Relaxed structures from a DFT study of the aqueous equilibrium [ZrF6]²⁻ + F⁻ ⇌ [ZrF7]³⁻

They can include metastable forms and fragments. Learned potentials proposed many of the starting structures.

A dissolved species (7 F and 1 Zr atoms, charge -3, singlet), relaxed in B3LYP-D4 in a continuum of water:
8
pbc="F F F"
Zr -0.047 -0.003 -0.002
F -2.151 0.08 0.051
F 1.299 0.303 -1.59
F 1.48 1.034 1.016
F -0.553 -0.334 1.996
F -0.501 1.969 -0.5
F 1.173 -1.65 0.443
F -0.698 -1.399 -1.416

A dissolved species (7 F and 1 Zr atoms, charge -3, singlet), relaxed in B3LYP-D4 in a continuum of water:
8
pbc="F F F"
Zr 0.043 -0.018 0.003
F -1.828 0.761 0.616
F -0.165 1.594 -1.321
F -0.581 -1.441 1.397
F 1.286 -0.546 -1.601
F 1.829 -0.731 0.858
F -1.23 -1.147 -1.215
F 0.647 1.528 1.263

A dissolved species (7 F and 1 Zr atoms, charge -3, singlet), relaxed in B3LYP-D4 in a continuum of water:
8
pbc="F F F"
Zr 0 0 0
F 2.083 0.291 -0.218
F -0.317 0.676 -1.913
F -1.563 -1.407 -0.228
F 0.315 -0.674 1.913
F 0.831 -1.777 -0.789
F -1.801 0.914 0.628
F 0.451 1.976 0.606

A dissolved species (7 F and 1 Zr atoms, charge -3, singlet), relaxed in B3LYP-D4 in a continuum of water:
8
pbc="F F F"
Zr 0.032 0.003 0.033
F -1.458 -0.088 -1.47
F 1.816 -0.884 0.698
F 0.605 1.05 1.763
F -0.105 2.009 -0.534
F 1.211 -0.071 -1.691
F -1.704 0.02 1.194
F -0.397 -2.041 0.006

A dissolved species (7 F and 1 Zr atoms, charge -3, singlet), relaxed in B3LYP-D4 in a continuum of water:
8
pbc="F F F"
Zr 0.01 0.045 0.012
F -1.507 0.864 1.191
F 0.862 -1.531 -1.098
F 0.319 0.95 -1.843
F 0.646 2.004 0.463
F -1.716 -0.577 -1.01
F -0.45 -1.553 1.298
F 1.836 -0.203 0.987

A dissolved species (7 F and 1 Zr atoms, charge -3, singlet), relaxed in B3LYP-D4 in a continuum of water:
8
pbc="F F F"
Zr 0.038 -0.021 -0.02
F -1.367 -0.655 1.415
F -1.691 0.727 -0.956
F -0.718 -1.749 -0.91
F -0.106 1.771 1.073
F 0.853 1.357 -1.358
F 1.273 -0.443 1.606
F 1.718 -0.987 -0.851

A dissolved species with 12 outer waters (7 F, 24 H, 12 O and 1 Zr atoms, charge -3, singlet), relaxed in B3LYP-D4 in a continuum of water:
44
pbc="F F F"
Zr -0.136 0.089 -1.12
F -2.15 -0.283 -0.763
F 0.957 0.568 -2.873
F 1.789 0.503 -0.485
F -0.444 0.936 0.822
F -0.869 1.945 -1.621
F 0.281 -1.625 0.04
F -0.578 -1.414 -2.463
O -4.012 0.036 1.099
H -3.303 -0.055 0.417
H -3.711 -0.529 1.849
O 2.925 0.734 1.888
H 2.587 0.622 0.966
H 2.413 1.508 2.193
O 0.835 -2.669 -4.385
H 1.704 -2.282 -4.148
H 0.242 -2.25 -3.722
O 2.531 -2.813 -0.91
H 3.189 -2.688 -0.21
H 1.707 -2.416 -0.548
O -6.325 -1.032 0.106
H -7.035 -0.66 0.65
H -5.494 -0.639 0.476
O 0.636 4.021 -0.74
H 0.847 3.753 0.18
H 0.015 3.323 -1.046
O -0.73 -0.18 3.237
H -0.723 0.271 2.36
H 0.057 -0.768 3.168
O 1.527 -1.626 2.472
H 1.085 -1.693 1.598
H 2.087 -0.821 2.38
O 1.015 2.883 1.845
H 0.509 3.304 2.557
H 0.431 2.16 1.503
O 2.354 2.909 -2.722
H 1.879 2.052 -2.791
H 1.872 3.376 -2.006
O 2.989 -1.232 -3.187
H 2.316 -0.524 -3.077
H 2.903 -1.767 -2.365
O -3.078 -1.514 3.216
H -2.92 -2.419 2.909
H -2.178 -1.092 3.253

A dissolved species with 12 outer waters (7 F, 24 H, 12 O and 1 Zr atoms, charge -3, singlet), relaxed in B3LYP-D4 in a continuum of water:
44
pbc="F F F"
Zr -0.034 -0.843 0.157
F -2.094 -1.346 0.101
F 1.04 -0.056 -1.476
F 1.241 0.501 1.127
F -0.474 -1.257 2.125
F -1.032 0.983 -0.094
F 1.581 -2.103 0.603
F -0.201 -2.345 -1.256
O -1.147 -1.961 -3.741
H -0.87 -1.026 -3.876
H -0.749 -2.183 -2.868
O -3.448 -1.319 -2.254
H -2.749 -1.598 -2.889
H -3.003 -1.409 -1.382
O 3.62 -2.538 -1.172
H 3.794 -1.592 -1.371
H 2.866 -2.487 -0.548
O 3.542 -1.729 2.456
H 2.802 -1.915 1.839
H 3.822 -0.832 2.189
O 3.719 0.276 -1.526
H 2.737 0.224 -1.56
H 3.899 0.552 -0.602
O -0.355 0.74 -3.664
H -1.189 1.057 -3.247
H 0.212 0.511 -2.895
O -1.319 2.499 2.133
H -1.665 1.783 2.715
H -1.185 2.036 1.277
O 3.812 0.842 1.233
H 2.818 0.794 1.228
H 4.033 1.699 1.626
O -2.679 1.384 -2.195
H -2.129 1.313 -1.383
H -3.073 0.486 -2.278
O 1.15 3.307 3.037
H 0.987 4.133 3.515
H 0.256 3.02 2.723
O -4.074 -0.017 1.276
H -3.347 -0.487 0.802
H -4.144 0.84 0.83
O -2.308 0.235 3.443
H -3.045 0.173 2.794
H -1.618 -0.344 3.048
